Relaxed surfaces of CaPtO3 (Cmcm)

Miller indices refer to the conventional cell with roughly a = 3.1 Å, b = 9.9 Å, c = 7.3 Å. A slab's termination, or an adsorbate's site, needn't be the most stable one. Unless it was free, the lattice is the bulk crystal's, which may come from another functional.

A (130) slab (10 Ca, 30 O and 10 Pt atoms), relaxed in r2SCAN:
50
Lattice="6.8315 0 0 0 7.3497 0 0 0 25.2601" pbc="T T F"
O 6.683 1.837 7.473
Ca 4.294 1.837 7.576
O 2.325 0.315 7.824
O 2.325 3.36 7.824
Pt 0.417 0.045 8.139
Pt 0.417 3.63 8.139
O 5.178 3.956 8.353
Ca 3.341 5.512 8.387
O 5.178 7.069 8.353
O 1.045 5.512 8.615
Ca 2.157 1.837 9.778
O 4.416 1.837 9.805
O 0.143 0.318 10.085
O 0.143 3.357 10.085
Pt 4.996 3.679 10.359
Pt 4.996 7.345 10.359
O 3.017 4.018 10.621
O 3.017 7.006 10.621
Ca 1.127 5.512 10.876
O 5.625 5.512 10.886
O 2.219 1.837 12.066
Ca 6.762 1.837 12.12
O 4.831 0.336 12.401
O 4.831 3.339 12.401
Pt 2.827 0 12.63
Pt 2.827 3.675 12.63
O 0.824 4.011 12.859
O 0.824 7.014 12.859
Ca 5.724 5.512 13.14
O 3.436 5.512 13.194
O 0.029 1.837 14.374
Ca 4.527 1.837 14.384
O 2.638 0.343 14.639
O 2.638 3.331 14.639
Pt 0.659 0.004 14.901
Pt 0.659 3.67 14.901
O 5.512 3.993 15.175
O 5.512 7.032 15.175
O 1.239 5.512 15.455
Ca 3.498 5.512 15.482
O 4.609 1.837 16.645
O 0.476 0.281 16.907
Ca 2.314 1.837 16.873
O 0.476 3.394 16.907
Pt 5.238 3.72 17.122
Pt 5.238 7.304 17.122
O 3.329 3.99 17.436
O 3.329 7.035 17.436
Ca 1.361 5.512 17.684
O 5.803 5.512 17.787

A (011) slab (8 Ca, 24 O and 8 Pt atoms), relaxed in r2SCAN:
40
Lattice="3.1416 0 0 0 12.3234 0 0 0 25.9371" pbc="T T F"
O 0 5.159 7.539
O 1.571 2.653 7.649
O 0 8.5 7.915
Ca 1.571 6.426 8.334
Pt 1.571 9.629 8.461
Pt 0 3.507 8.563
Ca 1.571 0.485 8.712
O 0 10.952 8.764
O 0 1.731 9.637
O 1.571 4.335 9.6
O 0 6.803 10.353
O 1.571 9.352 10.488
O 1.571 0.082 11.106
Ca 0 4.435 11.413
Pt 1.571 7.564 11.4
Pt 0 1.315 11.592
Ca 0 10.617 11.561
O 1.571 2.541 12.039
O 1.571 5.806 12.369
O 0 8.353 12.472
O 1.571 10.671 13.465
O 0 0.894 13.568
O 0 4.16 13.898
Pt 1.571 5.385 14.345
Ca 1.571 8.407 14.376
Ca 1.571 2.266 14.524
Pt 0 11.459 14.537
O 0 6.618 14.831
O 0 9.672 15.449
O 1.571 12.221 15.584
O 0 2.365 16.338
O 1.571 4.969 16.3
Ca 0 6.215 17.225
O 1.571 8.072 17.173
Pt 1.571 3.194 17.375
Pt 0 9.395 17.476
Ca 0 0.274 17.603
O 1.571 10.523 18.022
O 0 4.048 18.288
O 1.571 1.541 18.398

A (010) slab (12 Ca, 36 O and 12 Pt atoms), relaxed in r2SCAN:
60
Lattice="6.2832 0 0 0 7.3497 0 0 0 29.8648" pbc="T T F"
Ca 1.646 5.512 7.879
Ca 6.197 1.837 8.035
O 1.527 0.302 8.682
O 4.744 0.359 8.746
O 4.744 3.315 8.746
O 1.527 3.373 8.682
O 3.267 5.512 9.18
O 6.241 5.512 9.189
Pt 3.163 0.01 9.96
Pt 3.163 3.665 9.96
Pt 6.27 3.724 10.017
Pt 6.27 7.301 10.017
O 0.004 1.837 10.793
O 3.127 1.837 10.787
O 1.595 4.038 11.254
O 4.691 4.01 11.259
O 1.595 6.986 11.254
O 4.691 7.014 11.259
Ca 1.574 1.837 12.445
Ca 3.137 5.512 12.44
Ca 4.705 1.837 12.453
Ca 0.011 5.512 12.49
O 0 0.345 13.663
O 3.142 0.351 13.668
O 0 3.33 13.663
O 3.142 3.323 13.668
O 1.582 5.512 14.115
O 4.706 5.512 14.109
Pt 1.571 0 14.932
Pt 4.712 0 14.932
Pt 1.571 3.675 14.932
Pt 4.712 3.675 14.932
O 1.559 1.837 15.75
O 4.719 1.837 15.755
O 0 4.026 16.197
O 3.142 4.019 16.201
O 0 6.998 16.197
O 3.142 7.005 16.201
Ca 0.005 1.837 17.425
Ca 3.131 1.837 17.375
Ca 1.567 5.512 17.42
Ca 4.72 5.512 17.412
O 4.733 0.335 18.605
O 1.546 0.363 18.611
O 1.546 3.311 18.611
O 4.733 3.34 18.605
O 0.014 5.512 19.078
O 3.138 5.512 19.071
Pt 3.155 0.049 19.848
Pt 3.155 3.626 19.848
Pt 6.262 3.685 19.905
Pt 6.262 7.34 19.905
O 3.184 1.837 20.675
O 6.158 1.837 20.685
O 4.681 4.034 21.119
O 4.681 6.99 21.119
O 1.615 3.977 21.183
O 1.615 7.048 21.183
Ca 3.228 5.512 21.829
Ca 1.495 1.837 21.986

A (001) slab (4 Ca, 12 O and 4 Pt atoms), relaxed in r2SCAN with the first 7 atoms held:
20
Lattice="3.1416 0 0 1.5708 4.9459 0 0 0 28.2293" pbc="T T F"
Pt 0 0 11.532
O 3.142 3.68 11.88
O 3.142 0.823 13.37
Ca 1.571 2.476 13.37
O 3.142 3.68 14.86
Pt 0 0 15.207
O 1.571 1.266 15.554
O 3.142 3.732 7.574
Pt 1.571 4.905 7.976
O 1.571 1.214 8.231
Ca 3.142 2.409 9.553
O 1.571 4.071 9.741
O 1.571 1.259 11.174
Ca 3.142 2.501 17.004
O 1.571 4.134 17.06
O 1.571 1.309 18.476
Pt 3.142 0.071 18.909
O 3.142 3.776 19.348
Ca 1.571 2.363 20.506
O 3.142 0.862 20.76
